Relaxed structures from a DFT study of a Mo vacancy near the interface of h-BN on monolayer MoS2

They can include metastable forms and reference structures, such as a clean host or a free molecule. Learned potentials proposed many of the starting structures, and made any amorphous part.

A periodic cell (B126Mo25N126S52, charge -4), relaxed in r2SCAN+rVV10:
329
Lattice="11.4384 0 0 0 19.8119 0 0 0 16.3476" pbc="T T T"
S 1.765 0.059 1.522
S 10.121 0.806 1.519
S 7.043 1.596 1.524
S 3.973 2.388 1.531
S 0.893 3.071 1.523
S 9.251 3.84 1.524
S 6.196 4.68 1.533
S 3.087 5.467 1.55
S 0.033 6.079 1.55
S 8.488 6.971 1.545
S 5.394 7.73 1.528
S 2.344 8.501 1.549
S 10.562 9.31 1.548
S 7.518 10.045 1.521
S 4.472 10.787 1.521
S 1.347 11.473 1.542
S 9.687 12.325 1.521
S 6.622 13.072 1.515
S 3.529 13.793 1.525
S 0.454 14.548 1.526
S 8.803 15.34 1.519
S 5.718 16.09 1.523
S 2.641 16.835 1.523
S 11.002 17.591 1.523
S 7.917 18.366 1.522
S 4.839 19.135 1.524
Mo 8.361 0.318 3.079
Mo 5.284 1.096 3.079
Mo 2.212 1.822 3.079
Mo 10.566 2.563 3.079
Mo 7.49 3.361 3.079
Mo 4.423 4.172 3.079
Mo 1.316 4.846 3.079
Mo 9.755 5.599 3.079
Mo 6.704 6.456 3.08
Mo 3.626 7.26 3.08
Mo 8.854 8.806 3.08
Mo 5.789 9.527 3.08
Mo 2.741 10.245 3.081
Mo 10.983 11.043 3.081
Mo 7.935 11.822 3.08
Mo 4.885 12.562 3.08
Mo 1.777 13.278 3.08
Mo 10.119 14.087 3.08
Mo 7.048 14.839 3.08
Mo 3.962 15.574 3.08
Mo 0.886 16.327 3.079
Mo 9.239 17.104 3.079
Mo 6.158 17.864 3.079
Mo 3.083 18.608 3.079
Mo 0.004 19.359 3.079
S 1.765 0.059 4.636
S 10.121 0.806 4.638
S 7.043 1.596 4.633
S 3.973 2.387 4.626
S 0.893 3.071 4.634
S 9.251 3.839 4.633
S 6.196 4.679 4.626
S 3.087 5.466 4.609
S 0.033 6.08 4.608
S 8.488 6.97 4.614
S 5.394 7.729 4.632
S 2.344 8.5 4.612
S 10.561 9.31 4.614
S 7.518 10.045 4.64
S 4.472 10.787 4.64
S 1.347 11.474 4.619
S 9.687 12.325 4.64
S 6.622 13.073 4.645
S 3.529 13.794 4.636
S 0.454 14.549 4.633
S 8.803 15.341 4.64
S 5.718 16.091 4.636
S 2.641 16.836 4.636
S 11.002 17.591 4.635
S 7.917 18.366 4.636
S 4.839 19.136 4.633
N 8.706 0.278 7.945
B 11.431 1.223 7.94
B 8.98 1.695 7.941
B 4.077 2.638 7.938
B 1.625 3.111 7.945
N 5.439 3.108 7.947
N 2.988 3.58 7.939
B 5.713 4.526 7.947
B 3.259 4.998 7.932
N 4.623 5.467 7.947
B 4.896 6.884 7.948
B 4.077 9.239 7.924
B 1.626 9.71 7.945
N 5.44 9.711 7.941
N 2.988 10.184 7.937
B 5.712 11.126 7.938
B 3.26 11.597 7.938
B 0.809 12.067 7.937
B 9.796 12.539 7.936
N 11.159 13.014 7.944
B 9.796 19.146 7.939
N 11.158 19.617 7.948
B 4.893 0.277 7.998
B 2.442 0.749 7.975
N 6.255 0.749 7.981
N 3.804 1.22 7.98
N 1.354 1.692 7.957
B 6.528 2.166 7.951
N 10.342 2.166 7.95
N 7.891 2.637 7.963
B 10.614 3.584 7.974
N 0.537 4.053 7.984
B 8.165 4.054 7.984
N 9.525 4.524 8.023
N 7.075 4.995 7.999
B 0.808 5.471 7.985
N 2.17 5.94 7.97
B 9.799 5.941 8.039
B 7.348 6.412 8.01
B 2.442 7.356 7.952
N 6.258 7.353 7.994
N 3.806 7.825 7.95
B 11.431 7.826 8.019
N 1.353 8.297 7.992
B 8.982 8.296 8.028
B 6.53 8.768 7.968
N 10.341 8.768 8.042
N 7.891 9.239 8.005
B 10.613 10.18 7.967
N 0.536 10.655 7.959
B 8.164 10.653 7.961
N 9.524 11.127 7.968
N 7.073 11.599 7.957
N 4.623 12.072 7.96
N 2.172 12.543 7.96
B 7.345 13.013 7.96
B 4.894 13.485 7.994
N 8.706 13.486 7.957
B 2.444 13.956 7.992
N 6.256 13.959 8.008
N 3.805 14.43 8.037
B 11.431 14.427 7.954
N 1.355 14.901 8.003
B 8.978 14.9 7.957
B 6.527 15.372 8.021
N 10.341 15.372 7.959
N 7.888 15.845 7.999
B 1.627 16.314 8.017
B 10.614 16.786 7.959
N 0.537 17.258 7.995
B 8.161 17.259 7.981
B 5.71 17.731 8.045
N 9.523 17.731 7.958
B 3.26 18.202 8.046
N 7.071 18.203 8.013
B 0.809 18.674 7.979
N 2.171 19.145 8.017
B 7.344 19.618 7.971
N 11.159 6.411 8.054
N 8.709 6.882 8.062
B 4.077 15.843 8.059
N 5.438 16.316 8.071
N 2.988 16.787 8.07
N 4.621 18.674 8.056
N 4.894 0.279 11.252
B 8.707 0.279 11.252
N 2.443 0.75 11.252
B 6.256 0.751 11.252
B 3.805 1.223 11.252
N 11.43 1.222 11.252
B 1.354 1.694 11.252
N 8.979 1.693 11.252
N 6.528 2.165 11.252
B 10.341 2.166 11.252
N 4.077 2.637 11.252
B 7.89 2.638 11.252
N 1.626 3.108 11.252
B 5.438 3.11 11.252
B 2.987 3.581 11.252
N 10.613 3.58 11.252
B 0.536 4.053 11.253
N 8.162 4.052 11.253
N 5.71 4.523 11.253
B 9.524 4.525 11.253
N 3.259 4.995 11.253
B 7.072 4.996 11.253
N 0.809 5.466 11.253
B 4.621 5.467 11.253
B 2.17 5.939 11.253
N 9.796 5.938 11.253
N 7.344 6.41 11.254
B 11.157 6.411 11.254
N 4.893 6.882 11.254
B 8.706 6.882 11.254
N 2.442 7.353 11.254
B 6.255 7.353 11.254
B 3.803 7.825 11.254
N 11.43 7.825 11.254
B 1.353 8.297 11.254
N 8.978 8.297 11.254
N 6.527 8.769 11.254
B 10.34 8.768 11.254
N 4.076 9.24 11.254
B 7.889 9.24 11.254
N 1.625 9.712 11.255
B 5.438 9.711 11.254
B 2.987 10.183 11.255
N 10.613 10.184 11.255
B 0.536 10.655 11.255
N 8.162 10.656 11.255
N 5.71 11.127 11.255
B 9.524 11.126 11.254
N 3.259 11.599 11.255
B 7.072 11.598 11.255
N 0.808 12.071 11.254
B 4.621 12.07 11.255
B 2.17 12.542 11.254
N 9.796 12.543 11.254
N 7.345 13.014 11.254
B 11.158 13.013 11.254
N 4.894 13.486 11.254
B 8.707 13.485 11.254
N 2.442 13.958 11.254
B 6.256 13.957 11.254
B 3.804 14.429 11.254
N 11.43 14.43 11.254
B 1.353 14.9 11.254
N 8.979 14.901 11.254
N 6.528 15.373 11.254
B 10.341 15.372 11.253
N 4.077 15.845 11.253
B 7.89 15.844 11.253
N 1.625 16.316 11.253
B 5.439 16.316 11.253
B 2.987 16.788 11.253
N 10.613 16.788 11.253
B 0.536 17.26 11.253
N 8.162 17.26 11.253
N 5.711 17.732 11.253
B 9.524 17.732 11.253
N 3.26 18.203 11.253
B 7.073 18.203 11.252
N 0.809 18.675 11.252
B 4.622 18.675 11.252
B 2.171 19.147 11.252
N 9.796 19.147 11.252
N 7.345 19.619 11.252
B 11.158 19.619 11.252
N 8.708 6.882 14.445
B 4.076 15.843 14.448
N 5.438 16.316 14.435
N 2.987 16.787 14.436
N 4.62 18.674 14.449
B 4.892 0.278 14.507
B 2.442 0.749 14.53
N 6.254 0.749 14.523
N 3.804 1.22 14.525
N 1.353 1.692 14.547
N 7.89 2.637 14.542
B 10.614 3.584 14.531
N 0.537 4.053 14.521
B 8.164 4.055 14.521
N 9.525 4.524 14.483
N 7.075 4.995 14.507
B 0.807 5.471 14.521
N 2.17 5.94 14.537
B 9.799 5.941 14.468
B 7.348 6.412 14.497
N 11.158 6.412 14.452
N 6.258 7.353 14.514
B 11.43 7.826 14.489
N 1.353 8.297 14.517
B 8.982 8.296 14.48
B 6.53 8.768 14.54
N 10.341 8.768 14.467
N 7.891 9.239 14.504
B 10.613 10.18 14.542
N 0.536 10.655 14.55
B 8.163 10.653 14.548
N 9.523 11.127 14.541
N 4.622 12.072 14.55
N 2.171 12.543 14.549
B 7.344 13.013 14.548
B 4.894 13.485 14.515
B 2.443 13.956 14.517
N 6.255 13.959 14.501
N 3.805 14.43 14.471
N 1.354 14.901 14.505
B 6.527 15.372 14.487
N 10.341 15.373 14.548
N 7.888 15.845 14.508
B 1.626 16.314 14.489
B 10.613 16.787 14.547
N 0.537 17.258 14.511
B 8.16 17.259 14.525
B 5.709 17.731 14.461
N 9.523 17.731 14.547
B 3.259 18.202 14.46
N 7.071 18.203 14.492
B 0.809 18.674 14.526
N 2.17 19.145 14.488
B 7.343 19.618 14.534
N 8.705 0.278 14.56
B 11.43 1.223 14.564
B 8.979 1.695 14.564
B 6.528 2.166 14.554
N 10.341 2.166 14.554
B 4.076 2.638 14.567
B 1.625 3.111 14.56
N 5.439 3.108 14.558
N 2.987 3.58 14.566
B 5.713 4.526 14.559
B 3.259 4.999 14.575
N 4.623 5.467 14.56
B 4.895 6.884 14.559
B 2.442 7.356 14.556
N 3.806 7.825 14.558
B 4.077 9.239 14.585
B 1.625 9.71 14.564
N 5.44 9.711 14.568
N 2.988 10.185 14.573
B 5.712 11.126 14.571
B 3.26 11.597 14.571
N 7.073 11.599 14.552
B 0.809 12.067 14.572
B 9.796 12.539 14.572
N 11.158 13.014 14.565
N 8.706 13.486 14.552
B 11.431 14.427 14.554
B 8.978 14.9 14.55
B 9.795 19.146 14.566
N 11.158 19.617 14.556

A periodic cell (B126Mo25N126S52, charge -4), relaxed in r2SCAN+rVV10:
329
Lattice="11.4384 0 0 0 19.8119 0 0 0 16.3476" pbc="T T T"
S 9.531 0.703 1.522
S 6.458 1.487 1.525
S 3.385 2.251 1.53
S 0.306 2.966 1.525
S 8.675 3.754 1.527
S 5.616 4.56 1.542
S 2.511 5.291 1.531
S 10.891 5.988 1.545
S 7.86 6.851 1.537
S 4.759 7.61 1.499
S 9.964 9.194 1.543
S 6.905 9.908 1.533
S 3.849 10.653 1.485
S 0.72 11.408 1.53
S 9.073 12.205 1.521
S 6.011 12.945 1.517
S 2.933 13.678 1.533
S 11.284 14.447 1.526
S 8.193 15.222 1.521
S 5.115 15.972 1.523
S 2.043 16.719 1.525
S 10.403 17.48 1.524
S 7.318 18.252 1.523
S 4.242 19.014 1.525
S 1.17 19.753 1.522
S 1.286 8.254 2.06
Mo 7.769 0.206 3.08
Mo 4.698 0.973 3.08
Mo 1.619 1.702 3.08
Mo 9.983 2.463 3.08
Mo 6.918 3.249 3.08
Mo 3.838 4.028 3.081
Mo 0.76 4.72 3.081
Mo 9.127 5.519 3.081
Mo 6.087 6.358 3.081
Mo 3.084 7.035 3.082
Mo 8.228 8.649 3.082
Mo 5.146 9.399 3.082
Mo 2.145 10.249 3.082
Mo 10.382 10.96 3.082
Mo 7.327 11.699 3.081
Mo 4.28 12.414 3.081
Mo 1.164 13.182 3.081
Mo 9.508 13.97 3.081
Mo 6.438 14.717 3.08
Mo 3.365 15.46 3.08
Mo 0.284 16.22 3.08
Mo 8.637 16.988 3.08
Mo 5.559 17.744 3.08
Mo 2.487 18.492 3.08
Mo 10.848 19.248 3.08
S 1.286 8.254 4.105
S 9.531 0.703 4.638
S 6.458 1.486 4.635
S 3.385 2.25 4.63
S 0.306 2.965 4.635
S 8.675 3.753 4.635
S 5.616 4.559 4.619
S 2.512 5.29 4.631
S 10.891 5.987 4.617
S 7.86 6.851 4.626
S 9.964 9.194 4.621
S 6.905 9.909 4.63
S 0.72 11.409 4.633
S 9.072 12.206 4.642
S 6.011 12.946 4.645
S 2.933 13.679 4.628
S 11.284 14.448 4.635
S 8.193 15.222 4.64
S 5.115 15.972 4.638
S 2.043 16.719 4.635
S 10.403 17.48 4.636
S 7.318 18.252 4.636
S 4.242 19.014 4.634
S 1.17 19.753 4.637
S 4.759 7.61 4.664
S 3.85 10.653 4.678
B 2.626 0.786 7.948
B 0.174 1.259 7.94
N 1.537 1.729 7.936
B 1.809 3.147 7.94
B 10.796 3.619 7.948
B 8.347 4.089 7.944
B 5.895 4.561 7.934
N 7.256 5.031 7.94
B 7.531 6.448 7.936
B 6.713 8.805 7.949
B 8.347 10.689 7.941
B 5.894 11.162 7.942
N 7.256 11.635 7.94
B 2.626 13.992 7.945
B 0.174 14.464 7.946
N 1.537 14.937 7.947
B 5.077 0.314 8.013
N 8.888 0.313 8.03
N 6.438 0.784 8.038
N 3.988 1.256 7.978
B 9.161 1.73 7.978
B 6.711 2.201 7.981
N 10.523 2.2 7.956
B 4.26 2.673 7.952
N 8.072 2.671 7.979
N 5.622 3.143 7.961
N 3.171 3.616 7.956
N 0.72 4.088 7.967
N 9.707 4.559 7.97
B 3.443 5.033 7.962
B 0.991 5.505 7.987
N 4.805 5.504 7.961
N 2.354 5.976 8.008
B 9.982 5.975 7.968
N 11.343 6.447 8.023
B 5.078 6.92 7.961
N 8.892 6.918 7.973
B 2.627 7.389 7.996
N 6.44 7.39 7.959
B 0.173 7.86 8.003
N 3.987 7.862 8.009
N 1.537 8.333 7.989
B 9.164 8.333 7.969
N 10.525 8.804 8.021
B 4.26 9.276 7.986
N 8.073 9.276 7.965
B 1.808 9.748 7.996
N 5.621 9.748 7.968
N 3.17 10.22 8.009
B 10.795 10.217 7.985
N 0.719 10.69 8.007
N 9.707 11.163 7.972
B 3.443 11.633 7.967
B 0.991 12.104 7.964
N 4.805 12.107 7.962
N 2.353 12.577 7.966
B 9.979 12.576 7.953
B 7.529 13.049 7.953
N 11.341 13.05 7.961
B 5.078 13.521 7.96
N 8.89 13.523 7.97
N 6.44 13.995 7.984
N 3.989 14.466 7.972
B 9.162 14.937 7.988
B 6.712 15.408 8.019
N 10.523 15.41 7.98
B 4.261 15.88 7.992
N 8.073 15.882 8.042
B 1.809 16.351 7.951
N 5.623 16.352 8.046
N 3.172 16.823 7.986
B 10.795 16.824 7.981
N 0.719 17.296 7.964
N 9.706 17.768 8.031
B 3.444 18.238 7.989
B 0.991 18.711 7.953
N 4.805 18.709 8.042
N 2.354 19.181 7.964
B 9.977 19.183 8.002
B 7.527 19.654 8.048
N 11.339 19.654 7.966
B 8.344 17.296 8.05
B 5.894 17.767 8.056
N 7.255 18.239 8.085
N 5.078 0.313 11.253
B 8.891 0.314 11.254
N 2.627 0.785 11.254
B 6.44 0.786 11.254
N 0.176 1.256 11.254
B 3.989 1.257 11.254
B 1.538 1.729 11.254
N 9.163 1.728 11.254
N 6.712 2.2 11.254
B 10.525 2.201 11.254
N 4.261 2.671 11.254
B 8.074 2.673 11.254
N 1.81 3.143 11.254
B 5.623 3.144 11.254
B 3.171 3.616 11.254
N 10.797 3.615 11.254
B 0.72 4.087 11.254
N 8.346 4.087 11.254
N 5.895 4.558 11.255
B 9.708 4.559 11.254
N 3.444 5.03 11.255
B 7.257 5.031 11.255
N 0.993 5.501 11.255
B 4.805 5.502 11.255
B 2.354 5.973 11.255
N 9.98 5.973 11.255
N 7.529 6.445 11.255
B 11.341 6.445 11.255
N 5.078 6.917 11.255
B 8.891 6.917 11.255
N 2.627 7.388 11.255
B 6.439 7.388 11.255
N 0.176 7.86 11.255
B 3.988 7.86 11.255
B 1.537 8.331 11.255
N 9.163 8.332 11.255
N 6.712 8.803 11.256
B 10.524 8.803 11.255
N 4.261 9.275 11.255
B 8.074 9.275 11.256
N 1.81 9.747 11.255
B 5.623 9.746 11.255
B 3.171 10.218 11.255
N 10.797 10.219 11.255
B 0.72 10.69 11.255
N 8.346 10.691 11.255
N 5.895 11.162 11.255
B 9.708 11.161 11.255
N 3.444 11.634 11.255
B 7.257 11.633 11.255
N 0.993 12.106 11.255
B 4.806 12.105 11.255
B 2.354 12.576 11.255
N 9.98 12.577 11.255
N 7.529 13.049 11.255
B 11.342 13.048 11.255
N 5.078 13.521 11.255
B 8.891 13.52 11.255
N 2.627 13.993 11.254
B 6.44 13.992 11.255
N 0.176 14.464 11.254
B 3.989 14.464 11.254
B 1.538 14.935 11.254
N 9.164 14.936 11.255
N 6.712 15.408 11.254
B 10.525 15.407 11.254
N 4.261 15.879 11.254
B 8.074 15.879 11.254
N 1.81 16.351 11.254
B 5.623 16.351 11.254
B 3.172 16.823 11.254
N 10.798 16.823 11.254
B 0.721 17.294 11.254
N 8.347 17.294 11.254
N 5.895 17.766 11.254
B 9.708 17.767 11.254
N 3.444 18.238 11.254
B 7.257 18.238 11.254
N 0.993 18.71 11.254
B 4.806 18.71 11.254
B 2.355 19.182 11.254
N 9.98 19.182 11.254
N 7.529 19.654 11.254
B 11.342 19.654 11.254
N 7.255 18.239 14.423
B 5.077 0.314 14.494
N 8.888 0.313 14.478
N 6.438 0.784 14.47
N 3.988 1.256 14.529
B 9.161 1.73 14.53
B 6.711 2.201 14.527
N 8.072 2.671 14.529
N 5.622 3.143 14.547
N 0.72 4.089 14.541
N 9.707 4.559 14.539
B 3.443 5.034 14.547
B 0.991 5.505 14.523
N 4.804 5.504 14.548
N 2.354 5.976 14.501
B 9.982 5.975 14.542
N 11.343 6.447 14.487
B 5.078 6.92 14.549
N 8.892 6.918 14.538
B 2.627 7.39 14.513
B 0.173 7.86 14.507
N 3.987 7.862 14.501
N 1.537 8.333 14.521
B 9.164 8.333 14.542
N 10.525 8.804 14.489
B 4.26 9.277 14.525
N 8.073 9.276 14.546
B 1.808 9.749 14.514
N 5.621 9.748 14.543
N 3.17 10.22 14.501
B 10.795 10.217 14.525
N 0.719 10.691 14.503
N 9.707 11.163 14.538
B 3.443 11.633 14.543
B 0.991 12.104 14.546
N 4.804 12.107 14.549
N 2.353 12.578 14.543
N 11.341 13.05 14.548
B 5.078 13.521 14.549
N 8.89 13.523 14.54
N 6.439 13.995 14.525
N 3.988 14.466 14.537
B 9.161 14.937 14.521
B 6.712 15.409 14.49
N 10.523 15.41 14.529
B 4.261 15.88 14.516
N 8.073 15.882 14.467
N 5.622 16.352 14.462
N 3.172 16.824 14.521
B 10.795 16.824 14.527
N 0.719 17.296 14.544
B 8.344 17.296 14.458
B 5.894 17.767 14.452
N 9.706 17.768 14.477
B 3.444 18.239 14.518
N 4.805 18.71 14.465
N 2.354 19.181 14.543
B 9.977 19.183 14.505
B 7.527 19.654 14.459
N 11.339 19.654 14.541
B 2.626 0.786 14.559
B 0.173 1.259 14.567
N 1.537 1.729 14.572
N 10.523 2.2 14.551
B 4.26 2.674 14.556
B 1.808 3.147 14.568
N 3.171 3.616 14.552
B 10.796 3.619 14.56
B 8.346 4.089 14.565
B 5.894 4.561 14.575
N 7.256 5.031 14.569
B 7.531 6.448 14.574
N 6.439 7.39 14.552
B 6.713 8.805 14.562
B 8.347 10.689 14.569
B 5.894 11.162 14.568
N 7.256 11.635 14.571
B 9.979 12.576 14.557
B 7.529 13.049 14.558
B 2.626 13.992 14.564
B 0.174 14.464 14.563
N 1.536 14.937 14.561
B 1.809 16.352 14.557
B 0.991 18.711 14.554

A periodic cell (B126Mo25N126S52, charge -4), relaxed in r2SCAN+rVV10:
329
Lattice="11.4384 0 0 0 19.8119 0 0 0 16.3476" pbc="T T T"
S 1.512 0.126 1.522
S 9.881 0.891 1.531
S 6.803 1.659 1.525
S 3.721 2.433 1.538
S 0.644 3.161 1.487
S 9.024 3.924 1.489
S 5.963 4.721 1.538
S 2.886 5.508 1.538
S 8.187 7.036 1.531
S 5.128 7.786 1.524
S 2.074 8.537 1.543
S 10.3 9.34 1.541
S 7.253 10.098 1.52
S 4.197 10.835 1.518
S 1.092 11.544 1.537
S 9.441 12.362 1.52
S 6.366 13.121 1.518
S 3.277 13.854 1.527
S 0.198 14.609 1.528
S 8.552 15.391 1.521
S 5.466 16.149 1.524
S 2.389 16.899 1.526
S 10.752 17.655 1.524
S 7.672 18.427 1.524
S 4.59 19.194 1.526
S 11.338 6.613 2.06
Mo 8.115 0.383 3.08
Mo 5.041 1.153 3.08
Mo 1.94 1.894 3.08
Mo 10.333 2.669 3.08
Mo 7.279 3.417 3.08
Mo 4.193 4.216 3.08
Mo 1.155 4.842 3.08
Mo 9.395 5.644 3.08
Mo 6.435 6.515 3.08
Mo 3.39 7.285 3.08
Mo 8.558 8.842 3.08
Mo 5.519 9.581 3.08
Mo 2.463 10.323 3.08
Mo 10.753 11.104 3.08
Mo 7.682 11.869 3.08
Mo 4.626 12.608 3.08
Mo 1.522 13.339 3.08
Mo 9.863 14.132 3.08
Mo 6.795 14.893 3.08
Mo 3.712 15.636 3.08
Mo 0.633 16.39 3.08
Mo 8.99 17.161 3.08
Mo 5.91 17.923 3.08
Mo 2.831 18.676 3.08
Mo 11.197 19.426 3.08
S 11.338 6.613 4.101
S 1.512 0.126 4.639
S 9.881 0.891 4.629
S 6.803 1.659 4.635
S 3.721 2.433 4.623
S 5.963 4.721 4.623
S 2.886 5.508 4.623
S 8.187 7.036 4.629
S 5.128 7.786 4.636
S 2.074 8.537 4.617
S 10.3 9.341 4.619
S 7.253 10.098 4.64
S 4.197 10.835 4.642
S 1.092 11.544 4.623
S 9.441 12.362 4.64
S 6.366 13.121 4.643
S 3.277 13.854 4.633
S 0.198 14.609 4.632
S 8.552 15.391 4.639
S 5.467 16.149 4.636
S 2.389 16.899 4.634
S 10.752 17.655 4.636
S 7.672 18.427 4.637
S 4.59 19.194 4.634
S 0.644 3.161 4.674
S 9.024 3.924 4.672
B 0.068 1.204 7.943
B 4.152 2.619 7.945
N 5.514 3.089 7.948
B 5.787 4.507 7.936
B 4.97 6.866 7.944
B 6.606 8.751 7.943
B 4.152 9.222 7.936
N 5.515 9.694 7.933
B 8.24 10.636 7.95
B 5.788 11.108 7.935
B 3.336 11.579 7.943
B 0.885 12.049 7.935
B 9.871 12.522 7.944
N 11.234 12.996 7.941
B 0.068 14.409 7.941
N 11.233 19.599 7.944
B 4.969 0.258 8.003
N 8.781 0.259 7.973
B 2.519 0.731 7.964
N 6.33 0.73 8
N 3.88 1.201 7.979
N 1.43 1.674 7.959
B 9.054 1.675 7.957
B 6.603 2.147 7.957
N 10.417 2.147 7.964
N 7.965 2.618 7.97
B 1.702 3.092 7.96
N 3.063 3.562 7.959
B 10.69 3.563 7.981
N 0.613 4.034 7.998
B 8.239 4.035 7.969
N 9.601 4.505 8.008
B 3.335 4.98 7.954
N 7.15 4.977 7.969
N 4.698 5.449 7.952
B 0.887 5.45 7.988
N 2.246 5.922 7.998
B 9.872 5.922 7.999
B 7.423 6.393 7.971
N 11.234 6.392 7.987
N 8.784 6.863 8.019
B 2.518 7.339 7.978
N 6.333 7.335 7.963
B 0.069 7.811 8.002
N 3.88 7.807 7.967
N 1.429 8.279 8.017
B 9.057 8.28 7.995
N 10.417 8.749 8.028
N 7.967 9.221 7.975
B 1.702 9.693 7.966
N 3.063 10.166 7.959
B 10.689 10.164 7.969
N 0.612 10.636 7.97
N 9.6 11.109 7.971
N 7.149 11.582 7.954
N 4.699 12.054 7.961
N 2.247 12.524 7.954
B 7.421 12.995 7.973
B 4.971 13.467 7.994
N 8.782 13.469 7.976
B 2.52 13.937 7.969
N 6.332 13.941 8.023
N 3.881 14.411 8.023
N 1.43 14.883 7.971
B 9.054 14.882 7.98
B 6.603 15.354 8.044
N 10.416 15.355 7.964
B 4.153 15.824 8.044
N 7.965 15.827 8.036
B 1.703 16.296 7.982
N 3.064 16.768 8.037
B 10.688 16.768 7.959
N 0.613 17.24 7.967
B 8.236 17.241 8.017
N 9.598 17.713 7.982
B 3.336 18.183 8.021
B 0.885 18.655 7.955
N 2.247 19.126 7.987
B 9.87 19.128 7.956
B 7.419 19.599 8.001
N 5.514 16.298 8.083
B 5.786 17.712 8.061
N 7.147 18.184 8.051
N 4.697 18.655 8.054
N 4.97 0.26 11.254
B 8.783 0.26 11.254
N 2.519 0.731 11.254
B 6.332 0.732 11.254
N 0.068 1.202 11.254
B 3.88 1.203 11.254
B 1.429 1.675 11.254
N 9.055 1.674 11.254
N 6.604 2.146 11.254
B 10.417 2.147 11.254
N 4.153 2.618 11.254
B 7.965 2.619 11.254
N 1.702 3.089 11.254
B 5.514 3.09 11.254
B 3.063 3.562 11.254
N 10.689 3.561 11.254
B 0.612 4.034 11.254
N 8.238 4.033 11.254
N 5.787 4.504 11.254
B 9.599 4.505 11.254
N 3.336 4.976 11.254
B 7.148 4.977 11.254
N 0.884 5.448 11.254
B 4.697 5.449 11.254
B 2.246 5.92 11.254
N 9.872 5.919 11.254
N 7.42 6.391 11.254
B 11.233 6.392 11.254
N 4.969 6.863 11.254
B 8.782 6.864 11.254
N 2.518 7.335 11.254
B 6.331 7.335 11.254
N 0.067 7.806 11.254
B 3.88 7.806 11.254
B 1.429 8.278 11.254
N 9.054 8.278 11.254
N 6.603 8.75 11.254
B 10.416 8.75 11.254
N 4.152 9.221 11.254
B 7.965 9.221 11.254
N 1.701 9.693 11.254
B 5.514 9.693 11.254
B 3.063 10.164 11.254
N 10.689 10.165 11.254
B 0.612 10.636 11.254
N 8.237 10.636 11.254
N 5.786 11.108 11.254
B 9.599 11.107 11.254
N 3.335 11.58 11.254
B 7.148 11.579 11.254
N 0.884 12.052 11.254
B 4.697 12.051 11.254
B 2.246 12.523 11.254
N 9.872 12.523 11.254
N 7.421 12.995 11.254
B 11.233 12.994 11.254
N 4.97 13.467 11.254
B 8.783 13.466 11.254
N 2.518 13.939 11.254
B 6.331 13.938 11.254
N 0.067 14.41 11.254
B 3.88 14.409 11.254
B 1.429 14.881 11.254
N 9.055 14.882 11.254
N 6.604 15.354 11.254
B 10.416 15.353 11.254
N 4.152 15.825 11.254
B 7.966 15.825 11.254
N 1.701 16.297 11.254
B 5.514 16.297 11.254
B 3.063 16.768 11.254
N 10.689 16.769 11.254
B 0.612 17.24 11.254
N 8.238 17.241 11.254
N 5.787 17.713 11.254
B 9.6 17.712 11.254
N 3.336 18.184 11.254
B 7.149 18.184 11.254
N 0.885 18.656 11.254
B 4.697 18.656 11.254
B 2.247 19.128 11.254
N 9.872 19.128 11.254
N 7.421 19.6 11.254
B 11.234 19.6 11.254
N 5.514 16.297 14.425
B 5.786 17.711 14.447
B 4.968 0.257 14.506
N 8.781 0.258 14.535
B 2.518 0.73 14.544
N 6.33 0.729 14.508
N 3.88 1.2 14.53
N 1.429 1.673 14.549
N 10.416 2.146 14.545
N 7.965 2.617 14.539
B 1.701 3.091 14.548
N 3.063 3.561 14.55
B 10.689 3.562 14.528
N 0.613 4.033 14.51
B 8.239 4.034 14.539
N 9.601 4.504 14.5
N 7.15 4.976 14.539
B 0.886 5.449 14.52
N 2.246 5.921 14.511
B 9.871 5.921 14.509
B 7.423 6.392 14.537
N 11.234 6.391 14.521
N 8.784 6.862 14.489
B 2.518 7.338 14.53
N 6.333 7.334 14.545
B 0.068 7.81 14.506
N 3.88 7.806 14.541
N 1.428 8.278 14.491
B 9.057 8.278 14.513
N 10.417 8.748 14.48
N 7.967 9.22 14.534
B 1.701 9.692 14.543
N 3.063 10.165 14.549
B 10.688 10.162 14.539
N 0.612 10.635 14.538
N 9.6 11.108 14.537
N 4.698 12.053 14.547
B 7.421 12.994 14.535
B 4.97 13.466 14.514
N 8.782 13.468 14.532
B 2.52 13.936 14.539
N 6.332 13.94 14.485
N 3.881 14.41 14.485
N 1.43 14.881 14.537
B 9.053 14.881 14.528
B 6.603 15.353 14.464
N 10.416 15.354 14.544
B 4.153 15.823 14.463
N 7.964 15.826 14.472
B 1.702 16.295 14.526
N 3.064 16.767 14.471
B 10.688 16.767 14.55
N 0.612 17.239 14.542
B 8.236 17.24 14.491
N 9.598 17.712 14.526
B 3.336 18.182 14.487
N 7.147 18.183 14.458
N 4.697 18.654 14.454
N 2.247 19.125 14.521
B 7.419 19.598 14.508
B 0.067 1.203 14.565
B 9.054 1.675 14.552
B 6.603 2.145 14.551
B 4.152 2.618 14.564
N 5.514 3.088 14.561
B 5.787 4.506 14.572
B 3.335 4.979 14.555
N 4.697 5.448 14.557
B 4.97 6.865 14.564
B 6.605 8.749 14.565
B 4.152 9.221 14.572
N 5.515 9.693 14.575
B 8.24 10.635 14.558
B 5.787 11.107 14.573
B 3.336 11.578 14.565
N 7.149 11.581 14.554
B 0.884 12.048 14.573
N 2.247 12.523 14.554
B 9.871 12.521 14.564
N 11.233 12.995 14.567
B 0.068 14.408 14.568
B 0.885 18.654 14.553
B 9.87 19.127 14.553
N 11.233 19.598 14.565
